Relaxed structures: Im-3m V(100) on Fm-3m YSb(100)

2 cells of V(100) on 1 of YSb(100), with [011] along [011]; the film is strained by +3.9% and +3.9% in the plane and −3.7% along its normal. The learned potential PET-MAD placed the film on the substrate, for up to three pairs of terminations. DFT then relaxed up to 6 Å on each side of the interface, with the rest of the substrate held and the rest of the film rigid, and the same atoms of each slab alone.

The interface (Sb4V16Y4), relaxed in r2SCAN+rVV10:
24
Lattice="4.3787 0 0 0 4.3787 0 0 0 34.56" pbc="T T F"
Sb 4.376 0.008 6.657
Y 2.186 2.198 6.906
Y 0.001 0.006 9.816
Sb 2.188 2.196 9.896
Sb 4.375 0.006 12.906
Y 2.185 2.195 12.967
Y 4.372 0.005 15.918
Sb 2.183 2.194 16.399
V 2.182 0.005 18.228
V 4.372 2.194 18.228
V 4.37 0.004 19.366
V 2.181 2.194 19.475
V 2.18 0.004 20.887
V 4.369 2.193 20.887
V 4.368 0.004 22.309
V 2.179 2.193 22.316
V 2.179 0.004 23.706
V 4.368 2.194 23.706
V 4.368 0.003 25.172
V 2.178 2.192 25.172
V 2.177 0.001 26.625
V 4.367 2.19 26.625
V 2.177 2.187 27.857
V 4.366 4.376 27.857

The strained slab of Im-3m V(100) alone (V16), relaxed in r2SCAN+rVV10:
16
Lattice="4.3787 0 0 0 4.3787 0 0 0 23.04" pbc="T T F"
V 2.184 0.004 6.69
V 4.374 2.193 6.69
V 4.375 0.006 7.904
V 2.185 2.195 7.904
V 2.186 0.007 9.369
V 4.375 2.196 9.369
V 4.376 0.008 10.819
V 2.187 2.197 10.819
V 2.188 0.008 12.211
V 4.377 2.198 12.211
V 4.376 0.007 13.676
V 2.187 2.196 13.676
V 2.186 0.005 15.13
V 4.375 2.194 15.13
V 4.375 0.002 16.361
V 2.185 2.191 16.361
